Relaxed point defects in Y2Ti3O9 (Pnma)

Each is one defect in a periodic cell, named by the atoms that it adds and removes. Nearby atoms may have rearranged, and its site needn't be the most stable one. Unless it was free, the lattice is the bulk crystal's, which may come from another functional.

Zn in place of one Y atom (O72Ti24Y15Zn, charge -1), loosely relaxed in r2SCAN:
112
Lattice="0 7.6132 -5.2656 0 7.6132 5.2656 16.3773 0 0" pbc="T T T"
Ti 16.324 7.604 -5.26
O 7.186 7.831 -4.307
O 1.604 8.134 -4.176
O 12.436 7.878 -4.076
O 9.772 8.128 -3.752
O 4.35 7.745 -3.716
O 15.387 7.854 -3.591
O 13.87 5.717 -3.177
O 8.337 5.712 -3.114
O 2.737 5.722 -2.952
Ti 2.763 7.613 -2.669
Ti 8.153 7.615 -2.669
Y 0.288 9.521 -2.657
Y 11.242 9.519 -2.739
Ti 2.733 3.883 -2.562
Y 5.134 5.738 -2.575
Y 16.136 5.726 -2.568
Ti 13.639 7.66 -2.645
Ti 13.645 11.37 -2.64
O 13.604 9.517 -2.29
O 8.068 9.516 -2.193
O 2.542 9.519 -2.059
O 1.018 4.043 -1.633
O 6.641 4.312 -1.567
O 6.627 7.122 -1.561
O 1.021 7.403 -1.64
O 1.022 11.635 -1.644
O 6.627 11.913 -1.562
O 12.161 4.077 -1.443
O 12.163 7.338 -1.442
O 12.161 11.696 -1.441
O 4.002 4.198 -1.204
O 3.938 7.374 -1.157
O 3.94 11.665 -1.16
O 14.817 4.32 -1.068
O 14.825 7.096 -1.072
O 14.825 11.937 -1.078
O 9.219 4.05 -0.998
O 9.216 7.367 -0.994
O 9.215 11.667 -0.994
O 10.723 1.904 -0.569
O 10.728 9.518 -0.571
O 16.285 1.897 -0.456
O 16.242 9.515 -0.431
O 5.478 1.904 -0.35
O 5.41 9.518 -0.313
Zn 2.297 1.903 -0.102
Y 7.895 5.701 -0.07
Y 13.298 5.719 -0.082
Y 7.895 13.331 -0.071
Y 13.298 13.312 -0.081
Ti 5.365 0.101 0.001
Y 8.433 1.907 0.034
Ti 5.373 3.705 0.002
Ti 10.893 3.856 -0.036
Ti 16.342 3.859 0.016
Ti 0.017 7.637 -0.008
Ti 5.437 7.65 0.026
Ti 10.868 7.553 -0.031
Y 8.453 9.519 0.032
Ti 0.038 11.444 0.002
Ti 5.441 11.384 0.024
Ti 10.869 11.477 -0.03
Y 3.073 9.514 0.115
O 10.978 5.71 0.342
O 10.977 13.324 0.341
O 0.16 5.702 0.477
O 5.679 5.739 0.52
O 0.16 13.324 0.477
O 5.679 13.297 0.52
O 7.186 3.59 0.957
O 7.198 7.851 0.958
O 7.198 11.184 0.959
O 1.604 3.288 1.085
O 1.584 8.132 1.127
O 1.585 10.907 1.123
O 12.434 3.544 1.191
O 12.446 7.875 1.183
O 12.446 11.165 1.183
O 9.771 3.292 1.516
O 4.351 3.675 1.547
O 4.239 7.876 1.474
O 9.786 8.126 1.512
O 9.785 10.908 1.513
O 4.238 11.159 1.472
O 15.386 3.569 1.671
O 15.381 7.836 1.678
O 15.381 11.2 1.674
O 13.869 5.708 2.087
O 8.338 5.71 2.151
O 2.74 5.701 2.309
Y 11.247 9.521 2.525
Ti 2.772 3.806 2.599
Ti 8.157 3.815 2.596
Ti 8.146 7.609 2.621
Ti 13.649 7.662 2.589
Y 0.276 9.519 2.561
Ti 8.15 11.433 2.622
Ti 13.657 11.366 2.593
Y 5.136 5.684 2.69
Y 16.133 5.708 2.698
Ti 2.723 7.536 2.698
O 13.608 9.517 2.971
O 8.075 9.517 3.073
O 2.541 9.519 3.278
O 1.018 7.375 3.637
O 6.641 7.111 3.7
O 12.162 7.343 3.821
O 3.999 7.225 4.06
O 14.814 7.099 4.202
O 9.219 7.372 4.267
Ti 10.89 7.56 5.227

Zn in place of one Y atom (O72Ti24Y15Zn, charge +1), loosely relaxed in r2SCAN:
112
Lattice="0 7.6132 -5.2656 0 7.6132 5.2656 16.3773 0 0" pbc="T T T"
Ti 5.38 7.651 -5.2
O 7.154 7.887 -4.313
O 1.742 8.762 -4.242
O 12.438 7.882 -4.102
O 9.76 8.122 -3.757
O 4.324 7.705 -3.661
O 15.44 7.87 -3.617
O 13.878 5.734 -3.204
O 8.287 5.72 -3.111
O 2.657 5.78 -2.93
Ti 8.136 7.624 -2.663
Ti 13.644 7.658 -2.666
Y 11.243 9.519 -2.745
Ti 13.644 11.375 -2.662
Ti 8.159 3.818 -2.618
Y 5.129 5.699 -2.554
Y 16.161 5.742 -2.617
Ti 2.677 3.97 -2.548
Ti 2.845 7.674 -2.463
Y 0.202 9.519 -2.509
Ti 2.846 11.354 -2.468
O 13.653 9.517 -2.323
O 8.048 9.516 -2.183
O 2.579 9.516 -1.851
O 1.008 7.445 -1.698
O 1.009 11.595 -1.696
O 0.997 4.008 -1.614
O 12.155 4.079 -1.473
O 6.624 4.282 -1.542
O 6.609 7.118 -1.545
O 12.161 7.363 -1.475
O 12.159 11.67 -1.473
O 6.608 11.917 -1.546
O 3.951 4.195 -1.155
O 14.772 4.337 -1.081
O 14.842 7.1 -1.102
O 3.931 7.299 -1.086
O 3.928 11.732 -1.086
O 14.841 11.933 -1.103
O 9.214 4.042 -1.009
O 9.2 7.373 -1.005
O 9.199 11.66 -1.005
O 10.732 1.905 -0.579
O 16.048 1.906 -0.584
O 10.719 9.517 -0.575
Zn 3.167 1.817 -0.363
O 5.144 1.903 -0.252
O 5.37 9.517 -0.278
O 16.252 9.518 -0.318
Ti 16.194 3.753 -0.085
Y 7.919 5.691 -0.071
Y 13.272 5.758 -0.101
Ti 10.851 7.557 -0.055
Ti 10.848 11.476 -0.053
Y 7.922 13.339 -0.075
Y 13.27 13.273 -0.099
Y 8.478 1.906 0.031
Ti 10.915 3.85 -0.042
Ti 0.024 7.561 0.008
Y 8.463 9.519 0.036
Ti 0.034 11.484 0.013
Ti 5.361 3.762 0.065
Ti 5.501 7.655 0.081
Ti 5.501 11.373 0.079
O 10.964 5.711 0.308
Y 3.125 9.521 0.345
O 10.96 13.325 0.306
O 0.189 5.649 0.433
O 0.19 13.388 0.43
O 5.696 5.714 0.538
O 5.695 13.322 0.532
O 1.715 2.691 1.048
O 7.154 3.536 0.952
O 7.196 7.855 0.959
O 7.196 11.181 0.959
O 12.446 7.851 1.14
O 1.597 8.05 1.112
O 1.597 10.99 1.115
O 12.446 11.188 1.143
O 12.436 3.538 1.166
O 9.758 3.299 1.509
O 4.278 7.791 1.516
O 9.779 8.116 1.504
O 9.779 10.918 1.505
O 4.28 11.245 1.517
O 4.325 3.713 1.61
O 15.432 3.555 1.651
O 15.393 7.787 1.671
O 15.394 11.25 1.671
O 13.874 5.691 2.062
O 8.287 5.703 2.159
O 2.663 5.641 2.33
Ti 13.625 7.66 2.547
Y 0.296 9.519 2.491
Y 11.238 9.52 2.514
Ti 13.63 11.374 2.548
Ti 8.132 3.795 2.599
Ti 8.163 7.606 2.644
Y 5.129 5.719 2.717
Y 16.152 5.682 2.65
Ti 2.668 7.446 2.694
O 13.593 9.518 2.902
O 2.576 9.523 3.078
O 8.066 9.518 3.064
O 0.997 7.416 3.649
O 6.621 7.141 3.723
O 12.154 7.343 3.792
O 3.936 7.251 4.115
O 14.768 7.083 4.184
O 9.214 7.382 4.256
Ti 10.913 7.571 5.223
Ti 16.186 7.675 5.174

Zn in place of one Y atom (O72Ti24Y15Zn, atomic moments summing to 0.9 μB), loosely relaxed in r2SCAN:
112
Lattice="0 7.6132 -5.2656 0 7.6132 5.2656 16.3773 0 0" pbc="T T T"
O 7.149 7.902 -4.333
O 1.7 8.327 -4.239
O 12.44 7.869 -4.088
O 9.762 8.123 -3.76
O 4.356 7.684 -3.659
O 15.421 7.859 -3.594
O 13.88 5.72 -3.186
O 8.286 5.723 -3.122
O 2.691 5.742 -2.944
Y 11.25 9.518 -2.757
Ti 8.133 7.617 -2.677
Ti 13.653 7.659 -2.657
Ti 13.656 11.372 -2.654
Y 5.136 5.708 -2.572
Y 16.152 5.724 -2.587
Ti 2.793 7.611 -2.563
Y 0.286 9.521 -2.616
Ti 2.797 11.42 -2.56
Ti 2.713 3.893 -2.546
O 13.618 9.517 -2.309
O 8.05 9.519 -2.192
O 2.564 9.518 -2.001
O 1.017 7.422 -1.67
O 1.019 11.616 -1.668
O 1.002 4.022 -1.635
O 6.624 4.274 -1.556
O 6.611 7.12 -1.556
O 6.613 11.917 -1.557
O 12.163 4.088 -1.458
O 12.167 7.346 -1.455
O 12.167 11.687 -1.455
O 3.973 4.241 -1.178
O 14.806 4.323 -1.075
O 14.838 7.095 -1.08
O 3.922 7.355 -1.111
O 3.922 11.682 -1.109
O 14.837 11.938 -1.081
O 9.221 4.045 -1.013
O 9.2 7.369 -1.014
O 9.199 11.665 -1.013
O 10.749 1.903 -0.573
O 10.722 9.517 -0.588
O 16.154 1.903 -0.49
O 16.256 9.515 -0.399
O 5.394 9.518 -0.3
O 4.992 1.906 -0.239
Zn 2.886 1.902 -0.097
Y 7.901 5.691 -0.082
Y 13.3 5.731 -0.089
Ti 10.862 7.558 -0.052
Ti 10.861 11.476 -0.051
Y 7.9 13.345 -0.082
Y 13.299 13.301 -0.086
Y 8.497 1.901 0.025
Ti 16.291 3.792 -0.034
Ti 10.908 3.865 -0.045
Ti 0.023 7.606 0.009
Y 8.46 9.515 0.028
Ti 0.032 11.452 0.014
Ti 5.344 0.075 0.051
Ti 5.344 3.736 0.051
Ti 5.463 7.656 0.054
Ti 5.462 11.379 0.056
Y 3.09 9.514 0.17
O 10.968 5.713 0.321
O 10.968 13.321 0.323
O 0.197 5.666 0.458
O 5.687 5.732 0.517
O 5.687 13.301 0.516
O 0.197 13.363 0.459
O 7.151 3.52 0.932
O 1.696 3.096 1.027
O 7.194 7.856 0.954
O 7.196 11.18 0.952
O 1.595 8.111 1.128
O 1.597 10.924 1.124
O 12.439 3.553 1.18
O 12.439 7.863 1.165
O 12.44 11.172 1.167
O 9.761 3.297 1.504
O 4.26 7.845 1.505
O 9.777 8.123 1.501
O 9.776 10.911 1.5
O 4.262 11.187 1.508
O 4.356 3.736 1.609
O 15.417 3.56 1.67
O 15.39 7.822 1.669
O 15.389 11.212 1.666
O 8.287 5.701 2.143
O 13.879 5.704 2.078
O 2.694 5.679 2.322
Y 11.239 9.519 2.513
Ti 8.13 3.792 2.592
Ti 8.149 7.602 2.62
Ti 13.643 7.662 2.572
Y 0.295 9.522 2.566
Ti 8.146 11.417 2.625
Ti 13.647 11.368 2.573
Y 5.138 5.716 2.696
Y 16.151 5.696 2.676
Ti 2.711 7.524 2.716
O 13.592 9.517 2.94
O 8.06 9.518 3.068
O 2.565 9.519 3.236
O 1.001 7.4 3.63
O 6.624 7.15 3.709
O 12.163 7.33 3.807
O 3.972 7.186 4.089
O 14.807 7.096 4.191
O 9.224 7.374 4.25
Ti 10.907 7.555 5.219
Ti 16.286 7.647 5.226

Pd in place of one Y atom (O72PdTi24Y15, charge -1), loosely relaxed in r2SCAN:
112
Lattice="0 7.6132 -5.2656 0 7.6132 5.2656 16.3773 0 0" pbc="T T T"
O 7.183 7.811 -4.294
O 12.424 7.885 -4.084
O 1.565 8.154 -4.131
O 4.261 7.944 -3.857
O 9.763 8.136 -3.756
O 15.375 7.856 -3.593
O 13.85 5.715 -3.183
O 8.361 5.711 -3.123
O 2.757 5.74 -2.962
Ti 8.166 7.615 -2.672
Y 11.244 9.521 -2.739
Y 5.133 5.73 -2.604
Y 16.104 5.707 -2.569
Ti 13.637 7.656 -2.648
Y 0.227 9.529 -2.608
Ti 13.648 11.37 -2.639
Ti 2.752 3.812 -2.509
Ti 2.672 7.531 -2.548
Ti 2.686 11.466 -2.535
O 13.598 9.516 -2.291
O 8.054 9.517 -2.186
O 2.428 9.531 -1.852
O 0.98 11.686 -1.651
O 1.031 4.014 -1.644
O 6.642 4.326 -1.596
O 6.631 7.105 -1.572
O 0.983 7.357 -1.642
O 6.632 11.929 -1.571
O 12.147 4.079 -1.45
O 12.144 7.338 -1.456
O 12.141 11.696 -1.456
O 4.031 4.189 -1.236
O 3.989 7.343 -1.219
O 3.991 11.702 -1.218
O 14.81 4.308 -1.085
O 14.794 7.087 -1.086
O 14.792 11.942 -1.097
O 9.205 4.042 -1
O 9.213 7.37 -0.999
O 9.21 11.666 -0.997
O 10.706 1.904 -0.579
O 10.719 9.518 -0.574
O 5.781 1.904 -0.465
O 16.169 1.895 -0.483
O 16.18 9.501 -0.412
O 5.398 9.519 -0.3
Ti 5.406 0.132 -0.057
Y 7.901 5.696 -0.077
Y 13.299 5.703 -0.09
Y 7.897 13.339 -0.076
Y 13.297 13.323 -0.085
Ti 16.32 0.079 -0.012
Y 8.37 1.905 0.002
Ti 5.423 3.671 -0.049
Ti 10.892 3.84 -0.033
Ti 16.355 3.83 0.014
Ti 10.872 7.543 -0.043
Ti 5.462 7.642 0.009
Ti 16.353 7.656 0.025
Y 8.456 9.519 0.036
Ti 5.47 11.389 0.009
Ti 0.02 11.486 0.048
Ti 10.878 11.484 -0.043
O 10.969 5.702 0.33
Y 3.078 9.51 0.261
O 10.968 13.331 0.331
O 0.123 5.675 0.468
O 5.671 5.689 0.503
O 0.122 13.334 0.474
O 5.668 13.349 0.504
Pd 3.024 1.903 0.85
O 7.194 7.831 0.94
O 7.193 11.206 0.942
O 7.183 3.612 0.971
O 1.572 3.273 1.123
O 1.545 8.063 1.083
O 1.549 10.962 1.068
O 12.42 3.54 1.184
O 12.432 7.873 1.171
O 12.432 11.166 1.173
O 4.264 3.481 1.412
O 4.25 7.797 1.435
O 4.252 11.235 1.439
O 9.759 3.283 1.512
O 9.781 8.118 1.503
O 9.779 10.915 1.505
O 15.37 3.565 1.665
O 15.367 7.846 1.689
O 15.366 11.187 1.679
O 8.362 5.71 2.143
O 13.848 5.712 2.079
O 2.757 5.68 2.305
Y 11.23 9.52 2.515
Ti 8.175 3.811 2.597
Ti 8.176 7.599 2.606
Ti 13.623 7.665 2.593
Y 0.311 9.526 2.579
Ti 8.183 11.44 2.609
Ti 13.639 11.358 2.597
Y 5.134 5.692 2.662
Y 16.102 5.73 2.689
Ti 2.727 7.563 2.732
O 2.624 9.521 2.94
O 8.094 9.516 3.026
O 13.565 9.516 2.965
O 1.027 7.405 3.628
O 6.644 7.095 3.669
O 12.148 7.339 3.816
O 4.027 7.242 4.019
O 14.806 7.105 4.19
O 9.206 7.378 4.265
Ti 10.884 7.573 5.234

Pd in place of one Y atom (O72PdTi24Y15, charge +1), loosely relaxed in r2SCAN:
112
Lattice="0 7.6132 -5.2656 0 7.6132 5.2656 16.3773 0 0" pbc="T T T"
O 7.104 7.962 -4.294
O 1.569 8.082 -4.265
O 12.42 7.879 -4.085
O 4.132 8.089 -3.79
O 9.751 8.137 -3.732
O 15.389 7.832 -3.624
O 13.861 5.713 -3.191
O 8.271 5.751 -3.123
O 2.806 5.728 -2.98
Ti 13.655 7.658 -2.686
Y 0.304 9.504 -2.703
Y 11.255 9.547 -2.739
Ti 2.773 11.333 -2.674
Ti 13.684 11.351 -2.666
Ti 8.161 3.818 -2.633
Y 16.131 5.715 -2.64
Ti 2.735 7.544 -2.55
Ti 8.206 7.623 -2.611
Ti 2.749 3.877 -2.507
Y 5.186 5.698 -2.507
O 13.622 9.505 -2.322
O 8.047 9.532 -2.161
O 2.516 9.496 -2.002
O 1.015 4.075 -1.664
O 1.005 7.381 -1.691
O 1.029 11.612 -1.721
O 12.171 4.071 -1.455
O 6.64 4.294 -1.529
O 6.634 7.136 -1.528
O 12.163 7.346 -1.453
O 12.155 11.657 -1.462
O 6.602 11.951 -1.519
O 3.989 4.287 -1.157
O 3.987 7.349 -1.186
O 14.851 4.314 -1.093
O 14.827 7.087 -1.092
O 3.921 11.619 -1.107
O 14.823 11.901 -1.116
O 9.226 4.057 -1.003
O 9.2 7.379 -0.986
O 9.195 11.664 -0.99
O 10.741 1.907 -0.556
O 10.706 9.514 -0.563
O 16.175 1.904 -0.485
O 16.273 9.492 -0.456
O 5.06 1.935 -0.423
O 5.411 9.527 -0.272
Y 13.32 5.69 -0.108
Ti 10.928 7.572 -0.05
Y 7.906 13.317 -0.077
Y 13.305 13.272 -0.106
Ti 5.526 0.084 0.006
Pd 3.075 1.399 0.032
Y 8.513 1.932 0.04
Ti 0.002 3.827 -0.048
Ti 5.345 3.755 0.043
Ti 10.923 3.874 -0.033
Y 7.917 5.693 -0.047
Ti 16.34 7.626 -0.023
Ti 0.058 11.448 -0.023
Ti 5.417 11.395 0.04
Ti 10.875 11.476 -0.048
Ti 10.919 15.17 -0.035
Ti 5.487 7.677 0.062
Y 8.439 9.544 0.057
Y 3.079 9.555 0.133
O 10.979 5.722 0.324
O 10.972 13.323 0.321
O 0.142 13.307 0.4
O 0.21 5.682 0.469
O 5.693 5.736 0.524
O 5.601 13.403 0.55
O 1.847 3.078 0.998
O 7.156 3.536 0.956
O 7.188 7.862 0.988
O 7.173 11.233 0.975
O 1.6 8.141 1.127
O 1.599 10.911 1.14
O 12.439 3.542 1.173
O 12.413 7.889 1.176
O 12.439 11.164 1.173
O 9.756 3.324 1.527
O 4.253 7.836 1.524
O 9.757 8.121 1.547
O 9.768 10.916 1.52
O 4.259 11.165 1.533
O 15.439 3.564 1.639
O 4.433 3.721 1.63
O 15.367 7.833 1.637
O 15.377 11.199 1.63
O 13.86 5.696 2.059
O 8.263 5.726 2.197
O 2.795 5.698 2.386
Y 11.258 9.541 2.535
Ti 8.131 3.785 2.611
Ti 2.648 7.513 2.622
Ti 8.233 7.631 2.61
Ti 13.645 7.654 2.588
Y 0.262 9.538 2.566
Ti 13.667 11.357 2.568
Y 5.122 5.683 2.663
Y 16.113 5.685 2.67
O 13.609 9.51 2.947
O 8.051 9.531 3.083
O 2.502 9.53 3.353
O 0.951 7.391 3.569
O 6.529 7.173 3.749
O 12.134 7.34 3.804
O 14.769 7.082 4.159
O 3.748 7.404 4.283
O 9.17 7.393 4.301
Ti 16.297 7.66 5.194

Pd in place of one Y atom (O72PdTi24Y15, charge -3), loosely relaxed in r2SCAN:
112
Lattice="0 7.6132 -5.2656 0 7.6132 5.2656 16.3773 0 0" pbc="T T T"
O 7.189 7.814 -4.295
O 12.41 7.893 -4.076
O 1.5 8.078 -4.136
O 4.414 7.732 -3.665
O 9.759 8.136 -3.744
O 15.336 7.876 -3.61
O 13.85 5.716 -3.195
O 8.353 5.711 -3.112
O 2.74 5.738 -2.949
Ti 2.75 7.625 -2.739
Ti 8.163 7.611 -2.665
Y 11.235 9.518 -2.739
Y 5.112 5.733 -2.599
Y 16.124 5.722 -2.571
Ti 13.646 7.664 -2.65
Y 0.252 9.52 -2.628
Ti 13.645 11.369 -2.647
Ti 2.748 3.831 -2.52
O 13.571 9.517 -2.272
O 8.056 9.518 -2.179
O 2.501 9.517 -2.037
O 1.007 4.025 -1.656
O 6.635 4.32 -1.573
O 6.623 7.115 -1.565
O 0.989 7.397 -1.638
O 0.99 11.639 -1.638
O 6.624 11.922 -1.564
O 12.135 4.079 -1.448
O 12.136 7.331 -1.447
O 12.135 11.705 -1.447
O 4.001 4.229 -1.194
O 14.789 4.331 -1.099
O 14.787 7.102 -1.1
O 3.923 7.384 -1.138
O 3.923 11.649 -1.136
O 14.785 11.931 -1.101
O 9.205 4.053 -0.985
O 9.209 7.368 -0.988
O 9.207 11.669 -0.985
O 10.701 1.905 -0.574
O 10.72 9.52 -0.569
O 16.168 1.904 -0.491
O 5.67 1.906 -0.399
O 16.218 9.516 -0.425
O 5.402 9.518 -0.285
Y 7.889 5.707 -0.067
Y 13.309 5.711 -0.095
Y 7.885 13.332 -0.068
Y 13.311 13.325 -0.096
Ti 0.011 0.046 0.012
Ti 5.365 0.124 -0.002
Y 8.393 1.905 0.029
Ti 5.374 3.688 0
Ti 0.009 3.772 0.015
Ti 10.886 3.856 -0.042
Ti 0.04 7.602 -0.004
Ti 5.406 7.635 -0.014
Ti 10.883 7.553 -0.019
Y 8.453 9.519 0.042
Ti 0.047 11.445 -0.004
Ti 5.403 11.402 -0.011
Ti 10.884 11.482 -0.017
Y 3.066 9.519 0.139
Pd 3.138 1.922 0.252
O 10.975 5.708 0.349
O 10.976 13.328 0.35
O 0.105 5.705 0.464
O 5.681 5.737 0.507
O 0.107 13.328 0.465
O 5.679 13.3 0.506
O 7.193 3.612 0.968
O 7.2 7.846 0.96
O 7.201 11.192 0.961
O 1.497 3.348 1.131
O 1.564 8.095 1.081
O 1.563 10.938 1.08
O 12.409 3.53 1.191
O 12.432 7.877 1.183
O 12.431 11.158 1.185
O 9.758 3.286 1.524
O 4.246 7.834 1.485
O 9.78 8.13 1.521
O 9.779 10.906 1.522
O 4.248 11.203 1.491
O 4.429 3.692 1.607
O 15.333 3.546 1.653
O 15.364 7.856 1.678
O 15.363 11.179 1.676
O 13.85 5.707 2.071
O 8.352 5.713 2.155
O 2.746 5.68 2.314
Ti 2.758 3.786 2.524
Y 11.25 9.518 2.525
Ti 8.166 3.816 2.602
Ti 8.138 7.61 2.611
Ti 13.678 7.668 2.607
Y 0.312 9.519 2.568
Ti 8.139 11.431 2.61
Ti 13.679 11.366 2.607
Y 5.113 5.691 2.671
Y 16.124 5.7 2.694
Ti 2.748 7.585 2.734
O 2.608 9.514 3.034
O 13.573 9.517 2.981
O 8.07 9.518 3.067
O 1.007 7.396 3.608
O 6.635 7.107 3.693
O 12.137 7.342 3.818
O 4.001 7.196 4.069
O 14.791 7.089 4.168
O 9.205 7.37 4.278
Ti 10.885 7.565 5.223

Pd in place of one Y atom (O72PdTi24Y15, charge -2, atomic moments summing to 1 μB), loosely relaxed in r2SCAN:
112
Lattice="0 7.6132 -5.2656 0 7.6132 5.2656 16.3773 0 0" pbc="T T T"
O 7.199 7.797 -4.298
O 12.411 7.889 -4.079
O 1.503 8.089 -4.119
O 4.335 7.817 -3.782
O 9.762 8.136 -3.752
O 15.339 7.865 -3.598
O 13.843 5.715 -3.187
O 8.368 5.707 -3.12
O 2.745 5.732 -2.942
Ti 8.171 7.611 -2.665
Y 11.235 9.519 -2.734
Y 5.114 5.746 -2.611
Y 16.105 5.713 -2.559
Ti 2.687 7.57 -2.607
Ti 13.636 7.657 -2.647
Y 0.228 9.525 -2.617
Ti 2.704 11.434 -2.6
Ti 13.647 11.369 -2.64
Ti 2.753 3.818 -2.505
O 13.575 9.517 -2.28
O 8.055 9.516 -2.188
O 2.447 9.523 -1.91
O 1.02 4.016 -1.649
O 6.641 4.331 -1.592
O 6.629 7.112 -1.574
O 0.985 7.367 -1.635
O 0.982 11.667 -1.642
O 6.629 11.922 -1.575
O 12.136 7.329 -1.451
O 12.134 11.703 -1.453
O 12.138 4.078 -1.45
O 4.024 4.189 -1.216
O 3.96 7.357 -1.19
O 3.961 11.681 -1.19
O 14.792 4.32 -1.096
O 14.784 7.095 -1.089
O 14.785 11.931 -1.1
O 9.203 4.044 -0.997
O 9.214 7.371 -0.995
O 9.212 11.663 -0.994
O 10.701 1.904 -0.579
O 10.723 9.518 -0.569
O 16.166 1.899 -0.484
O 5.765 1.904 -0.407
O 16.188 9.501 -0.421
O 5.396 9.518 -0.297
Y 7.904 5.706 -0.075
Y 13.307 5.701 -0.088
Y 7.902 13.329 -0.074
Y 13.309 13.324 -0.088
Ti 5.405 0.114 -0.022
Ti 16.362 0.082 0.013
Y 8.372 1.905 0.014
Ti 5.418 3.691 -0.02
Ti 0.014 3.816 0.033
Ti 10.889 3.842 -0.034
Ti 10.884 7.545 -0.027
Ti 5.445 7.639 0.002
Ti 16.367 7.649 0.017
Y 8.462 9.518 0.036
Ti 5.451 11.39 0.003
Ti 0.025 11.479 0.038
Ti 10.89 11.482 -0.027
Y 3.072 9.51 0.233
O 10.967 5.702 0.338
O 10.967 13.332 0.339
O 0.097 5.688 0.47
O 5.69 5.716 0.503
O 0.1 13.321 0.476
O 5.688 13.32 0.5
Pd 3.084 1.901 0.685
O 7.197 7.842 0.943
O 7.196 11.194 0.943
O 7.2 3.626 0.966
O 1.509 3.334 1.138
O 1.549 8.071 1.084
O 1.553 10.955 1.072
O 12.409 3.535 1.187
O 12.43 7.872 1.181
O 12.428 11.164 1.181
O 9.76 3.283 1.515
O 4.338 3.606 1.485
O 4.25 7.807 1.451
O 9.779 8.124 1.51
O 9.777 10.908 1.511
O 4.252 11.226 1.454
O 15.338 3.555 1.658
O 15.364 7.85 1.687
O 15.362 11.179 1.678
O 8.368 5.713 2.147
O 13.843 5.71 2.079
O 2.745 5.687 2.325
Y 11.24 9.52 2.517
Ti 8.179 3.816 2.601
Ti 8.157 7.604 2.609
Ti 13.646 7.664 2.612
Y 0.309 9.525 2.579
Ti 8.163 11.438 2.611
Ti 13.659 11.361 2.615
Y 5.114 5.675 2.658
Y 16.107 5.722 2.701
Ti 2.734 7.569 2.742
O 2.612 9.52 2.965
O 8.081 9.516 3.043
O 13.565 9.516 2.976
O 1.018 7.405 3.625
O 6.641 7.091 3.673
O 12.142 7.339 3.819
O 4.021 7.24 4.043
O 14.796 7.095 4.182
O 9.204 7.375 4.268
Ti 10.881 7.571 5.232

Pd in place of one Y atom (O72PdTi24Y15, atomic moments summing to 0.9 μB), loosely relaxed in r2SCAN:
112
Lattice="0 7.6132 -5.2656 0 7.6132 5.2656 16.3773 0 0" pbc="T T T"
O 7.174 7.812 -4.285
O 12.426 7.881 -4.078
O 1.581 8.122 -4.135
O 4.242 7.94 -3.845
O 9.76 8.129 -3.743
O 15.383 7.834 -3.594
O 13.843 5.707 -3.176
O 8.335 5.706 -3.11
O 2.789 5.676 -3.022
Ti 8.166 7.62 -2.66
Y 0.211 9.524 -2.658
Y 11.25 9.518 -2.733
Y 5.172 5.709 -2.576
Y 16.083 5.706 -2.568
Ti 13.639 7.658 -2.648
Ti 13.651 11.369 -2.641
Ti 2.763 3.771 -2.523
Ti 2.66 7.405 -2.547
O 13.617 9.516 -2.298
O 8.055 9.516 -2.185
O 2.507 9.518 -2.102
O 1.026 4.03 -1.651
O 6.647 4.316 -1.567
O 6.622 7.109 -1.554
O 1.014 7.336 -1.635
O 1.011 11.693 -1.644
O 6.622 11.925 -1.554
O 12.149 4.076 -1.442
O 12.148 7.346 -1.449
O 12.147 11.686 -1.448
O 4.038 4.181 -1.249
O 3.958 7.32 -1.211
O 3.958 11.715 -1.212
O 14.814 4.308 -1.08
O 14.805 7.091 -1.08
O 14.806 11.936 -1.09
O 9.206 4.043 -0.99
O 9.204 7.37 -0.988
O 9.201 11.663 -0.987
O 10.706 1.904 -0.561
O 10.71 9.518 -0.568
O 16.244 9.5 -0.464
O 5.696 1.902 -0.442
O 16.2 1.892 -0.448
O 5.391 9.517 -0.372
Y 7.895 5.7 -0.065
Y 13.296 5.71 -0.084
Y 7.892 13.333 -0.064
Y 13.295 13.317 -0.083
Ti 5.415 0.116 -0.046
Ti 16.325 0.061 -0.032
Y 8.386 1.905 0.024
Ti 5.425 3.682 -0.043
Ti 10.892 3.845 -0.017
Ti 16.358 3.851 -0.007
Ti 10.873 7.547 -0.042
Ti 5.459 7.659 0.019
Ti 16.355 7.661 0.034
Y 8.445 9.517 0.039
Ti 5.464 11.366 0.016
Ti 10.878 11.481 -0.042
Ti 10.884 15.181 -0.019
Y 3.049 9.511 0.121
Ti 0.011 11.478 0.061
O 10.969 5.706 0.333
O 10.969 13.327 0.335
O 0.14 5.685 0.475
O 5.647 5.701 0.521
O 0.142 13.319 0.481
O 5.644 13.336 0.52
Pd 3.007 1.901 0.983
O 7.174 3.608 0.979
O 7.17 7.842 0.962
O 7.169 11.192 0.962
O 1.584 3.296 1.124
O 1.556 8.113 1.095
O 1.558 10.913 1.084
O 12.422 3.541 1.191
O 12.423 7.88 1.18
O 12.423 11.156 1.183
O 4.245 3.478 1.42
O 4.228 7.898 1.421
O 4.228 11.135 1.421
O 9.757 3.289 1.525
O 9.77 8.118 1.511
O 9.768 10.914 1.512
O 15.379 3.583 1.665
O 15.366 7.852 1.674
O 15.364 11.182 1.669
O 13.845 5.717 2.087
O 2.79 5.742 2.244
O 8.336 5.712 2.155
Y 11.222 9.518 2.53
Ti 8.172 3.809 2.606
Ti 8.187 7.607 2.618
Ti 13.609 7.667 2.598
Y 0.29 9.527 2.597
Ti 8.193 11.434 2.619
Ti 13.618 11.357 2.602
Ti 2.667 4.013 2.719
Y 5.169 5.71 2.689
Y 16.085 5.734 2.693
Ti 2.748 7.648 2.737
O 13.575 9.515 2.974
O 2.584 9.517 3.104
O 8.095 9.515 3.052
O 1.024 7.388 3.621
O 6.648 7.103 3.697
O 12.149 7.341 3.822
O 4.036 7.241 4.014
O 14.81 7.104 4.192
O 9.207 7.375 4.276
